Relaxed crystal structures

GaHf2O4 (Imm2), relaxed in r2SCAN:
{"group": "Imm2", "cell": {"a": 3.581, "b": 3.584, "c": 145.29}, "sites": [["Ga", "2a", 0, 0, 0], ["Ga", "2a", 0, 0, 0.0168], ["Ga", "2a", 0, 0, 0.0341], ["Ga", "2a", 0, 0, 0.0514], ["Ga", "2a", 0, 0, 0.4599], ["Ga", "2a", 0, 0, 0.4766], ["Ga", "2a", 0, 0, 0.4945], ["Ga", "2a", 0, 0, 0.5231], ["Ga", "2a", 0, 0, 0.5413], ["Ga", "2a", 0, 0, 0.559], ["Ga", "2a", 0, 0, 0.982], ["Hf", "2a", 0, 0, 0.0705], ["Hf", "2a", 0, 0, 0.1054], ["Hf", "2a", 0, 0, 0.1411], ["Hf", "2a", 0, 0, 0.1768], ["Hf", "2a", 0, 0, 0.2126], ["Hf", "2a", 0, 0, 0.2484], ["Hf", "2a", 0, 0, 0.2842], ["Hf", "2a", 0, 0, 0.32], ["Hf", "2a", 0, 0, 0.3557], ["Hf", "2a", 0, 0, 0.3915], ["Hf", "2a", 0, 0, 0.4272], ["Hf", "2a", 0, 0, 0.5877], ["Hf", "2a", 0, 0, 0.6232], ["Hf", "2a", 0, 0, 0.659], ["Hf", "2a", 0, 0, 0.6947], ["Hf", "2a", 0, 0, 0.7305], ["Hf", "2a", 0, 0, 0.7663], ["Hf", "2a", 0, 0, 0.8021], ["Hf", "2a", 0, 0, 0.8378], ["Hf", "2a", 0, 0, 0.8736], ["Hf", "2a", 0, 0, 0.9093], ["Hf", "2a", 0, 0, 0.9449], ["O", "2b", 0, 0.5, 0.0777], ["O", "2b", 0, 0.5, 0.0949], ["O", "2b", 0, 0.5, 0.1125], ["O", "2b", 0, 0.5, 0.1302], ["O", "2b", 0, 0.5, 0.1481], ["O", "2b", 0, 0.5, 0.1659], ["O", "2b", 0, 0.5, 0.1838], ["O", "2b", 0, 0.5, 0.2017], ["O", "2b", 0, 0.5, 0.2196], ["O", "2b", 0, 0.5, 0.2375], ["O", "2b", 0, 0.5, 0.2553], ["O", "2b", 0, 0.5, 0.2732], ["O", "2b", 0, 0.5, 0.2911], ["O", "2b", 0, 0.5, 0.309], ["O", "2b", 0, 0.5, 0.3269], ["O", "2b", 0, 0.5, 0.3448], ["O", "2b", 0, 0.5, 0.3627], ["O", "2b", 0, 0.5, 0.3806], ["O", "2b", 0, 0.5, 0.3985], ["O", "2b", 0, 0.5, 0.4164], ["O", "2b", 0, 0.5, 0.4344], ["O", "2b", 0, 0.5, 0.4524], ["O", "2b", 0, 0.5, 0.5801], ["O", "2b", 0, 0.5, 0.5981], ["O", "2b", 0, 0.5, 0.616], ["O", "2b", 0, 0.5, 0.6339], ["O", "2b", 0, 0.5, 0.6519], ["O", "2b", 0, 0.5, 0.6697], ["O", "2b", 0, 0.5, 0.6876], ["O", "2b", 0, 0.5, 0.7055], ["O", "2b", 0, 0.5, 0.7234], ["O", "2b", 0, 0.5, 0.7413], ["O", "2b", 0, 0.5, 0.7592], ["O", "2b", 0, 0.5, 0.7771], ["O", "2b", 0, 0.5, 0.795], ["O", "2b", 0, 0.5, 0.8129], ["O", "2b", 0, 0.5, 0.8308], ["O", "2b", 0, 0.5, 0.8486], ["O", "2b", 0, 0.5, 0.8665], ["O", "2b", 0, 0.5, 0.8844], ["O", "2b", 0, 0.5, 0.9022], ["O", "2b", 0, 0.5, 0.9199], ["O", "2b", 0, 0.5, 0.9375], ["O", "2b", 0, 0.5, 0.9548]]}

GaHf2O4 (P-1), relaxed in r2SCAN:
{"group": "P-1", "cell": {"a": 3.447, "b": 3.859, "c": 40.625, "alpha": 91.31, "beta": 92.43, "gamma": 90.01}, "sites": [["Ga", "2i", 0.0299, 0.0143, 0.0596], ["Ga", "2i", 0.2461, 0.7497, 1], ["Ga", "2i", 0.4654, 0.4834, 0.931], ["Hf", "2i", 0.0736, 0.5315, 0.1471], ["Hf", "2i", 0.1384, 0.2166, 0.2767], ["Hf", "2i", 0.2029, 0.8993, 0.4058], ["Hf", "2i", 0.2674, 0.5818, 0.5349], ["Hf", "2i", 0.332, 0.2646, 0.664], ["Hf", "2i", 0.3966, 0.9509, 0.7933], ["O", "2i", 0.0834, 0.0363, 0.1668], ["O", "2i", 0.1154, 0.9303, 0.2309], ["O", "2i", 0.1489, 0.7307, 0.2977], ["O", "2i", 0.1802, 0.6103, 0.3605], ["O", "2i", 0.2135, 0.4138, 0.4269], ["O", "2i", 0.2448, 0.2925, 0.4896], ["O", "2i", 0.278, 0.0964, 0.556], ["O", "2i", 0.3093, 0.9753, 0.6187], ["O", "2i", 0.3425, 0.7792, 0.685], ["O", "2i", 0.3737, 0.6611, 0.7476], ["O", "2i", 0.4066, 0.4652, 0.8133], ["O", "2i", 0.4386, 0.472, 0.8774]]}

GaHf2O4 (P21/m), relaxed in r2SCAN:
{"group": "P2_1/m", "cell": {"a": 3.839, "b": 3.452, "c": 67.664, "beta": 90.34}, "sites": [["Ga", "2e", 0.2411, 0.25, 0.4135], ["Ga", "2e", 0.2463, 0.25, 0.4676], ["Ga", "2e", 0.2508, 0.25, 0.5068], ["Ga", "2e", 0.255, 0.25, 0.5446], ["Ga", "2e", 0.2585, 0.25, 0.5814], ["Hf", "2e", 0.068, 0.25, 0.2535], ["Hf", "2e", 0.0776, 0.25, 0.0209], ["Hf", "2e", 0.0875, 0.25, 0.7883], ["Hf", "2e", 0.4043, 0.25, 0.176], ["Hf", "2e", 0.4142, 0.25, 0.9434], ["Hf", "2e", 0.424, 0.25, 0.7107], ["Hf", "2e", 0.7349, 0.25, 0.3312], ["Hf", "2e", 0.7409, 0.25, 0.0984], ["Hf", "2e", 0.7509, 0.25, 0.8658], ["Hf", "2e", 0.7583, 0.25, 0.6329], ["O", "2e", 0.1202, 0.25, 0.1488], ["O", "2e", 0.1302, 0.25, 0.9162], ["O", "2e", 0.1429, 0.25, 0.6833], ["O", "2e", 0.2399, 0.25, 0.3818], ["O", "2e", 0.2455, 0.25, 0.3433], ["O", "2e", 0.2515, 0.25, 0.1112], ["O", "2e", 0.2596, 0.25, 0.6448], ["O", "2e", 0.2615, 0.25, 0.8786], ["O", "2e", 0.4504, 0.25, 0.3038], ["O", "2e", 0.4568, 0.25, 0.0713], ["O", "2e", 0.4669, 0.25, 0.8387], ["O", "2e", 0.5786, 0.25, 0.2662], ["O", "2e", 0.5881, 0.25, 0.0337], ["O", "2e", 0.5981, 0.25, 0.8011], ["O", "2e", 0.7838, 0.25, 0.2263], ["O", "2e", 0.7935, 0.25, 0.9938], ["O", "2e", 0.8038, 0.25, 0.7611], ["O", "2e", 0.9149, 0.25, 0.1887], ["O", "2e", 0.9248, 0.25, 0.9561], ["O", "2e", 0.9341, 0.25, 0.7234]]}
